Relaxed surfaces of PdBiTe (P213)

Miller indices refer to the conventional cell with roughly a = 6.7 Å. A slab's termination, or an adsorbate's site, needn't be the most stable one. Unless it was free, the lattice is the bulk crystal's, which may come from another functional.

A (100) slab with H added as an adsorbate (8 Bi, 1 H, 8 Pd and 8 Te atoms), relaxed in RPBE with the first 12 atoms held:
25
Lattice="6.8271 0 0 0 6.8271 0 0 0 26.4849" pbc="T T F"
Te 2.594 2.376 6.025
Bi 1.13 5.629 6.085
Pd 3.486 6.763 7.02
Pd 0.215 3.241 7.131
Te 6.084 0.705 7.569
Bi 4.352 4.171 7.672
Bi 2.515 1.072 9.419
Te 0.913 4.446 9.487
Pd 6.799 0.127 10.254
Pd 3.405 3.607 10.33
Bi 5.963 2.684 11.164
Te 4.268 6.136 11.154
Te 2.566 2.713 12.838
Bi 0.888 6.07 12.802
Pd 3.428 0.19 13.67
Pd 0.05 3.52 13.752
Te 5.951 0.957 14.505
Bi 4.346 4.479 14.541
Bi 2.555 0.912 16.326
Te 0.811 4.257 16.394
Pd 6.747 0.066 16.994
Pd 3.417 3.496 17.002
Bi 5.833 2.494 18.022
Te 4.283 5.932 17.957
H 0.53 6.775 18.458

A (100) slab with H added as an adsorbate (8 Bi, 1 H, 8 Pd and 8 Te atoms), relaxed in RPBE with the first 12 atoms held:
25
Lattice="6.8271 0 0 0 6.8271 0 0 0 26.4849" pbc="T T F"
Te 2.594 2.376 6.025
Bi 1.13 5.629 6.085
Pd 3.486 6.763 7.02
Pd 0.215 3.241 7.131
Te 6.084 0.705 7.569
Bi 4.352 4.171 7.672
Bi 2.515 1.072 9.419
Te 0.913 4.446 9.487
Pd 6.799 0.127 10.254
Pd 3.405 3.607 10.33
Bi 5.963 2.684 11.164
Te 4.268 6.136 11.154
Bi 0.878 6.119 12.836
Te 2.566 2.73 12.852
Pd 3.43 0.199 13.685
Pd 0.043 3.565 13.748
Te 5.933 1.068 14.492
Bi 4.305 4.48 14.6
Bi 2.468 0.77 16.332
Te 0.752 4.185 16.418
Pd 6.586 6.726 16.859
Pd 3.362 3.368 17.059
Bi 5.736 2.293 17.989
Te 4.242 5.888 18.042
H 2.992 2.665 18.454

A (100) slab with CO added as an adsorbate (8 Bi, 1 C, 1 O, 8 Pd and 8 Te atoms), relaxed in RPBE with the first 12 atoms held:
26
Lattice="6.8271 0 0 0 6.8271 0 0 0 26.4849" pbc="T T F"
Te 2.594 2.376 6.025
Bi 1.13 5.629 6.085
Pd 3.486 6.763 7.02
Pd 0.215 3.241 7.131
Te 6.084 0.705 7.569
Bi 4.352 4.171 7.672
Bi 2.515 1.072 9.419
Te 0.913 4.446 9.487
Pd 6.799 0.127 10.254
Pd 3.405 3.607 10.33
Bi 5.963 2.684 11.164
Te 4.268 6.136 11.154
Te 2.56 2.718 12.826
Bi 0.887 6.095 12.821
Pd 3.468 0.204 13.663
Pd 0.035 3.536 13.736
Bi 4.324 4.478 14.514
Te 5.982 0.988 14.644
Bi 2.548 0.97 16.23
Te 0.703 4.301 16.366
Pd 3.271 3.57 16.963
Pd 6.696 0.109 17.17
Bi 5.63 2.666 18.005
Te 4.087 5.987 18.033
C 0.54 0.011 18.996
O 0.797 6.753 20.117

A (100) slab with CO added as an adsorbate (8 Bi, 1 C, 1 O, 8 Pd and 8 Te atoms), relaxed in RPBE with the first 12 atoms held:
26
Lattice="6.8271 0 0 0 6.8271 0 0 0 26.4849" pbc="T T F"
Te 2.594 2.376 6.025
Bi 1.13 5.629 6.085
Pd 3.486 6.763 7.02
Pd 0.215 3.241 7.131
Te 6.084 0.705 7.569
Bi 4.352 4.171 7.672
Bi 2.515 1.072 9.419
Te 0.913 4.446 9.487
Pd 6.799 0.127 10.254
Pd 3.405 3.607 10.33
Bi 5.963 2.684 11.164
Te 4.268 6.136 11.154
Te 2.57 2.723 12.835
Bi 0.867 6.101 12.823
Pd 3.429 0.195 13.658
Pd 0.037 3.539 13.728
Te 5.922 1.03 14.503
Bi 4.327 4.487 14.572
Bi 2.487 0.751 16.316
Te 0.758 4.111 16.412
Pd 6.631 6.648 16.851
Pd 3.358 3.34 16.967
Bi 5.714 2.209 17.902
Te 4.253 5.784 17.959
C 4.842 2.991 22.282
O 5.107 3.637 23.183

A (100) slab (8 Bi, 8 Pd and 8 Te atoms), relaxed in RPBE with the first 12 atoms held:
24
Lattice="6.8271 0 0 0 6.8271 0 0 0 26.4849" pbc="T T F"
Te 2.594 2.376 6.025
Bi 1.13 5.629 6.085
Pd 3.486 6.763 7.02
Pd 0.215 3.241 7.131
Te 6.084 0.705 7.569
Bi 4.352 4.171 7.672
Bi 2.515 1.072 9.419
Te 0.913 4.446 9.487
Pd 6.799 0.127 10.254
Pd 3.405 3.607 10.33
Bi 5.963 2.684 11.164
Te 4.268 6.136 11.154
Te 2.571 2.728 12.838
Bi 0.867 6.101 12.821
Pd 3.428 0.198 13.657
Pd 0.034 3.541 13.727
Te 5.924 1.031 14.499
Bi 4.324 4.49 14.582
Bi 2.478 0.761 16.312
Te 0.74 4.122 16.409
Pd 6.612 6.658 16.849
Pd 3.341 3.352 16.968
Bi 5.693 2.216 17.905
Te 4.234 5.802 17.968
